Relaxed surfaces of TiRu2Ga (Fm-3m)

Miller indices refer to the conventional cell with roughly a = 6.0 Å. A slab's termination, or an adsorbate's site, needn't be the most stable one. Unless it was free, the lattice is the bulk crystal's, which may come from another functional.

A (110) slab (4 Ga, 8 Ru and 4 Ti atoms), relaxed in RPBE:
16
Lattice="4.3433 0 0 0 6.1424 0 0 0 21.215" pbc="T T F"
Ga 0 3.071 7.217
Ru 2.172 1.612 7.442
Ru 2.172 4.53 7.442
Ti 0 0 7.483
Ga 2.172 0 9.513
Ru 0 1.537 9.513
Ti 2.172 3.071 9.536
Ru 0 4.606 9.513
Ti 0 0 11.679
Ru 2.172 1.535 11.702
Ga 0 3.071 11.701
Ru 2.172 4.608 11.702
Ti 2.172 3.071 13.732
Ru 0 1.459 13.773
Ru 0 4.683 13.773
Ga 2.172 0 13.998

A (110) slab with Cl added as an adsorbate (1 Cl, 8 Ga, 16 Ru and 8 Ti atoms), relaxed in RPBE with the first 16 atoms held:
33
Lattice="4.3433 6.1424 0 -4.3433 6.1424 0 0 0 21.215" pbc="T T F"
Ga 0 3.071 5.967
Ga 0 9.214 5.967
Ti 0 0 6.233
Ru -2.172 4.53 6.192
Ru 2.172 4.53 6.192
Ti 0 6.142 6.233
Ru -2.172 7.754 6.192
Ru 2.172 7.754 6.192
Ru 0 1.537 8.263
Ti -2.172 3.071 8.286
Ti 2.172 3.071 8.286
Ru 0 4.606 8.263
Ga -2.172 6.142 8.263
Ga 2.172 6.142 8.263
Ru 0 7.679 8.263
Ru 0 10.748 8.263
Ti 0 0.006 10.392
Ga 0.006 3.071 10.446
Ti 0 6.137 10.392
Ru -2.185 4.606 10.455
Ru 2.184 4.597 10.463
Ru -2.159 7.687 10.463
Ru 2.158 7.679 10.455
Ga -0.003 9.213 10.494
Ru 0.006 1.432 12.489
Ti -2.109 3.071 12.494
Ru 0.006 4.71 12.488
Ti 2.069 3.071 12.565
Ru 0.021 7.594 12.598
Ru 0.021 10.834 12.597
Ga -2.173 6.134 12.712
Ga 2.17 6.151 12.712
Cl -0.599 9.214 14.413

A (110) slab with Cl added as an adsorbate (1 Cl, 8 Ga, 16 Ru and 8 Ti atoms), relaxed in RPBE with the first 16 atoms held:
33
Lattice="4.3433 6.1424 0 -4.3433 6.1424 0 0 0 21.215" pbc="T T F"
Ga 0 3.071 5.967
Ga 0 9.214 5.967
Ti 0 0 6.233
Ru -2.172 4.53 6.192
Ru 2.172 4.53 6.192
Ti 0 6.142 6.233
Ru -2.172 7.754 6.192
Ru 2.172 7.754 6.192
Ru 0 1.537 8.263
Ti -2.172 3.071 8.286
Ti 2.172 3.071 8.286
Ru 0 4.606 8.263
Ga -2.172 6.142 8.263
Ga 2.172 6.142 8.263
Ru 0 7.679 8.263
Ru 0 10.748 8.263
Ti 0 6.168 10.375
Ti 0 12.26 10.375
Ga 0 3.071 10.487
Ru -2.152 4.598 10.465
Ru 2.152 4.598 10.465
Ru -2.191 7.686 10.464
Ru 2.191 7.686 10.464
Ga 0 9.213 10.456
Ru 0 7.575 12.486
Ti -2.129 9.214 12.548
Ti 2.129 9.214 12.548
Ru 0 10.852 12.486
Ru 0 1.415 12.585
Ru 0 4.728 12.585
Ga -2.172 6.142 12.719
Ga 2.172 6.142 12.719
Cl 0 3.071 14.403

A (110) slab with Cl added as an adsorbate (1 Cl, 8 Ga, 16 Ru and 8 Ti atoms), relaxed in RPBE with the first 16 atoms held:
33
Lattice="4.3433 6.1424 0 -4.3433 6.1424 0 0 0 21.215" pbc="T T F"
Ga 0 3.071 5.967
Ga 0 9.214 5.967
Ti 0 0 6.233
Ru -2.172 4.53 6.192
Ru 2.172 4.53 6.192
Ti 0 6.142 6.233
Ru -2.172 7.754 6.192
Ru 2.172 7.754 6.192
Ru 0 1.537 8.263
Ti -2.172 3.071 8.286
Ti 2.172 3.071 8.286
Ru 0 4.606 8.263
Ga -2.172 6.142 8.263
Ga 2.172 6.142 8.263
Ru 0 7.679 8.263
Ru 0 10.748 8.263
Ru -2.172 4.581 10.419
Ru 2.172 4.613 10.426
Ti 0.008 6.139 10.438
Ti 4.335 6.139 10.438
Ga 0.016 3.065 10.453
Ru -2.172 7.694 10.489
Ru 2.172 7.667 10.454
Ga -0.016 9.207 10.453
Ru -0.007 4.678 12.51
Ti 2.172 9.2 12.478
Ru 0.007 10.821 12.51
Ru -0.044 1.506 12.552
Ti 2.172 3.148 12.583
Ga -2.172 6.086 12.6
Ru 0.044 7.648 12.552
Ga 2.172 6.145 12.718
Cl -2.172 8.274 14.716

A (110) slab with OH added as an adsorbate (8 Ga, 1 H, 1 O, 16 Ru and 8 Ti atoms), relaxed in RPBE with the first 16 atoms held:
34
Lattice="4.3433 6.1424 0 -4.3433 6.1424 0 0 0 21.215" pbc="T T F"
Ga 0 3.071 5.967
Ga 0 9.214 5.967
Ti 0 0 6.233
Ru -2.172 4.53 6.192
Ru 2.172 4.53 6.192
Ti 0 6.142 6.233
Ru -2.172 7.754 6.192
Ru 2.172 7.754 6.192
Ru 0 1.537 8.263
Ti -2.172 3.071 8.286
Ti 2.172 3.071 8.286
Ru 0 4.606 8.263
Ga -2.172 6.142 8.263
Ga 2.172 6.142 8.263
Ru 0 7.679 8.263
Ru 0 10.748 8.263
Ga 0.005 3.071 10.44
Ti 0 6.154 10.406
Ti 0 12.273 10.406
Ru -2.178 4.611 10.45
Ru 2.177 4.598 10.464
Ru -2.166 7.687 10.464
Ru 2.165 7.673 10.45
Ga -0.005 9.214 10.478
Ru 0.013 1.438 12.502
Ti -2.108 3.071 12.473
Ru 0.013 4.705 12.502
Ti 2.025 3.071 12.574
Ru 0.043 7.611 12.588
Ru 0.043 10.816 12.588
Ga -2.174 6.125 12.709
Ga 2.17 6.16 12.709
O -0.897 9.214 13.979
H -0.864 9.214 14.947

A (110) slab with OH added as an adsorbate (8 Ga, 1 H, 1 O, 16 Ru and 8 Ti atoms), relaxed in RPBE with the first 16 atoms held:
34
Lattice="4.3433 6.1424 0 -4.3433 6.1424 0 0 0 21.215" pbc="T T F"
Ga 0 3.071 5.967
Ga 0 9.214 5.967
Ti 0 0 6.233
Ru -2.172 4.53 6.192
Ru 2.172 4.53 6.192
Ti 0 6.142 6.233
Ru -2.172 7.754 6.192
Ru 2.172 7.754 6.192
Ru 0 1.537 8.263
Ti -2.172 3.071 8.286
Ti 2.172 3.071 8.286
Ru 0 4.606 8.263
Ga -2.172 6.142 8.263
Ga 2.172 6.142 8.263
Ru 0 7.679 8.263
Ru 0 10.748 8.263
Ga -0.011 3.066 10.442
Ru 2.18 4.608 10.444
Ti 4.333 6.139 10.447
Ti 0.009 6.162 10.419
Ru -2.169 7.684 10.429
Ru -2.179 4.593 10.466
Ru 2.173 7.68 10.459
Ga 0.015 9.219 10.459
Ru 0.004 1.472 12.527
Ru 0.004 4.678 12.502
Ru -0.018 7.562 12.489
Ti -2.155 9.216 12.464
Ti -2.042 3.097 12.632
Ga -2.18 6.169 12.639
Ru -0.045 10.714 12.598
Ga 2.215 6.114 12.698
O 1.194 9.73 14.203
H -2.81 4.163 14.909
